Relaxed structures from a DFT study of interstitial H in amorphous In-Ga oxide (In:Ga = 1:2)

They can include metastable forms and reference structures, such as a clean host or a free molecule. Learned potentials proposed many of the starting structures, and made any amorphous part.

A periodic cell (Ga48HIn24O108, charge -1), relaxed in HSE06:
181
Lattice="12.9683 0 0 0 12.9683 0 0 0 12.9683" pbc="T T T"
O 6.635 12.619 0.007
O 10.978 10.145 0.143
O 6.918 4.85 0.196
In 8.739 5.932 0.198
In 10.41 3.049 0.483
O 10.406 7.146 0.454
Ga 4.447 2.413 0.698
In 3.747 5.783 0.726
O 3.649 11.178 0.709
O 12.204 4.954 0.811
Ga 1.234 11.706 0.831
O 9.395 12.098 0.751
Ga 8.119 0.427 0.885
O 5.438 8.878 0.953
O 1.076 9.894 1.048
Ga 5.069 12.322 0.996
Ga 12.649 1.168 1.227
Ga 0.885 4.172 1.153
Ga 7.322 8.982 1.19
O 12.408 12.274 1.194
O 1.633 0.407 1.427
O 6.08 2.24 1.606
Ga 7.155 3.74 1.571
Ga 11.716 6.563 1.595
O 9.039 4.172 1.667
O 7.855 7.221 1.671
Ga 10.942 11.237 1.709
O 10.911 1.623 1.841
O 3.104 7.531 1.869
O 3.266 2.618 2.109
O 2.058 5.163 2.144
O 0.495 2.681 2.169
O 6.193 11.262 2.315
O 4.871 5.237 2.359
O 0.076 7.363 2.536
Ga 4.47 8.551 2.504
O 4.468 0.155 2.667
O 8.052 0.659 2.739
Ga 2.772 0.963 2.72
O 8.32 9.479 2.695
Ga 0.44 9.34 2.782
O 11.647 9.831 2.928
O 10.445 6.307 3.034
Ga 1.814 6.856 3.121
Ga 8.843 7.73 3.224
O 10.197 11.876 3.345
O 7.045 4.208 3.357
O 1.26 11.021 3.506
In 8.047 11.498 3.455
In 6.184 1.423 3.611
In 3.499 4.141 3.574
Ga 6.125 5.868 3.644
In 10.179 1.037 3.667
In 9.084 4.618 3.736
O 5.569 7.7 3.735
O 4.105 9.928 3.712
Ga 4.965 11.6 3.733
Ga 0.253 2.626 4.021
O 1.637 8.532 4.006
O 12.348 1.026 4.216
O 7.958 6.436 4.334
O 2.21 0.696 4.449
O 9.896 2.946 4.488
O 12.371 4.115 4.644
O 2.458 5.759 4.601
O 4.363 2.418 4.653
Ga 11.207 6.65 4.703
O 6.372 12.476 4.688
Ga 2.371 10.073 4.759
In 10.834 10.144 4.843
O 9.958 8.076 4.862
In 0.539 12.429 4.86
O 1.805 3.207 5.042
O 5.044 5.186 5.027
H 4 11.89 5.137
O 8.83 10.626 5.229
O 7.056 2.259 5.288
O 12.884 6.57 5.291
In 5.24 8.656 5.543
O 9.526 0.486 5.636
Ga 0.857 4.905 5.619
Ga 2.917 1.759 5.842
O 10.141 5.547 5.798
In 5.564 3.45 6.048
Ga 8.733 6.854 6.135
O 3.299 9.159 6.098
O 12.396 9.2 6.06
In 10.919 3.535 6.234
Ga 3.601 5.943 6.198
O 1.481 11.129 6.204
O 11.82 11.747 6.236
Ga 8.22 1.496 6.443
O 7.409 8.214 6.419
Ga 0.46 7.727 6.635
Ga 7.833 9.995 6.558
O 6.027 10.339 6.559
In 5.372 12.296 6.668
Ga 10.87 0.246 6.843
O 4.793 7.154 6.924
O 11.867 1.787 6.997
O 1.852 6.331 6.96
O 4.393 1.128 7.079
O 3.778 4.287 7.1
O 7.692 5.769 7.25
O 1.737 1.19 7.312
O 9.139 2.844 7.3
O 0.105 4.119 7.256
Ga 0.01 10.538 7.33
O 7.26 0.291 7.519
Ga 2.959 9.729 7.784
O 3.626 11.443 7.94
O 6.142 3.249 8.006
O 9.673 7.726 7.971
O 1.24 8.999 8.035
Ga 0.401 2.342 8.054
O 12.52 6.897 8.133
In 6.49 7.224 8.13
O 8.734 10.509 8.078
In 8.025 4.149 8.438
Ga 2.365 12.723 8.416
O 9.988 12.947 8.459
Ga 4.603 4.479 8.738
In 1.181 5.332 8.702
O 11.806 9.744 8.729
Ga 10.805 6.545 8.785
Ga 10.021 9.378 8.758
Ga 8.18 12.189 8.75
O 0.802 11.734 8.87
O 10.061 4.9 8.96
In 5.162 1.489 9.054
O 3.998 8.961 9.171
O 6.216 11.69 9.231
O 5.783 5.759 9.367
O 1.376 3.33 9.451
Ga 0.039 8.339 9.49
O 12.53 1.476 9.619
O 3.131 5.411 9.616
O 6.749 8.74 9.589
Ga 5.417 10.08 9.615
O 3.348 0.413 9.883
Ga 10.891 0.673 9.909
O 4.508 3.164 10.014
O 1.213 7.01 10.247
O 9.817 2.127 10.425
O 11.514 7.185 10.428
In 3.359 7.33 10.436
O 6.595 1.097 10.528
O 7.631 3.836 10.458
Ga 10.411 3.935 10.471
O 12.246 4.183 10.646
O 9.609 9.262 10.586
Ga 0.13 11.465 10.597
O 8.376 12.13 10.629
O 11.379 12.135 10.874
Ga 0.196 2.531 11.02
O 0.207 9.609 11.005
Ga 7.995 2.174 11.12
In 2.873 3.739 11.082
Ga 7.889 8.532 11.051
Ga 6.537 12.247 11.132
In 6.231 5.318 11.333
O 7.869 6.771 11.404
O 5.324 10.661 11.386
Ga 2.731 0.458 11.648
In 12.878 5.83 11.728
O 1.829 2.049 11.784
O 4.562 6.524 11.925
O 2.952 8.816 11.946
In 9.635 11.141 11.91
O 1.425 12.062 11.879
In 11.138 8.462 12.044
O 9.92 4.514 12.093
O 1.605 4.785 12.46
Ga 1.21 8.918 12.476
O 7.899 9.607 12.534
O 12.213 2.133 12.604
O 4.259 3.92 12.691
Ga 4.322 9.808 12.703
O 4.153 0.774 12.831
O 0.016 7.575 12.805
O 8.487 1.95 12.879
